Relaxed structures: P63/mmc YCuO2(10-10) on P63mc InN(10-10)

1 cell of YCuO2(10-10) on 2 of InN(10-10), with [1-210] along [1-210]; the film is strained by +0.9% and +0.6% in the plane and −0.7% along its normal. The learned potential PET-MAD placed the film on the substrate, for up to three pairs of terminations. DFT then relaxed up to 6 Å on each side of the interface, with the rest of the substrate held and the rest of the film rigid, and the same atoms of each slab alone.

The strained slab of P63/mmc YCuO2(10-10) alone (12 Cu, 24 O and 12 Y atoms), relaxed in r2SCAN+rVV10:
48
Lattice="3.5404 0 0 0 11.4461 0 0 0 30.24" pbc="T T F"
O 0.001 1.244 6.691
Cu 0 3.047 6.733
O 0 4.85 6.693
Y 1.771 0.389 7.592
Y 1.77 5.707 7.593
O 0 6.959 8.542
O 0 10.585 8.544
Cu 0 8.772 8.625
O 1.769 1.23 9.618
Cu 1.77 3.05 9.606
O 1.77 4.869 9.62
Y 3.539 0.139 10.585
Y 0 5.961 10.585
O 1.771 6.963 11.596
Cu 1.77 8.773 11.589
O 1.769 10.584 11.596
O 3.537 1.236 12.604
Cu 3.539 3.05 12.602
O 0.002 4.864 12.603
Y 1.767 0.189 13.607
Y 1.772 5.911 13.607
O 0.002 6.958 14.609
Cu 3.539 8.773 14.611
O 3.537 10.587 14.61
O 1.766 1.236 15.629
Cu 1.769 3.05 15.627
O 1.772 4.864 15.628
Y 3.537 0.189 16.631
Y 0.002 5.911 16.632
O 1.772 6.958 17.634
Cu 1.769 8.773 17.636
O 1.767 10.587 17.635
O 3.537 1.236 18.654
Cu 3.539 3.05 18.652
O 0.002 4.864 18.653
Y 1.767 0.231 19.659
Y 1.772 5.871 19.659
O 0.003 6.953 20.629
Cu 3.54 8.774 20.647
O 3.537 10.594 20.629
Cu 1.773 3.05 21.602
O 1.767 1.235 21.699
O 1.778 4.865 21.698
Y 3.535 0.004 22.658
Y 0.001 6.097 22.657
Cu 1.773 8.772 23.505
O 1.764 10.576 23.55
O 1.772 6.967 23.551
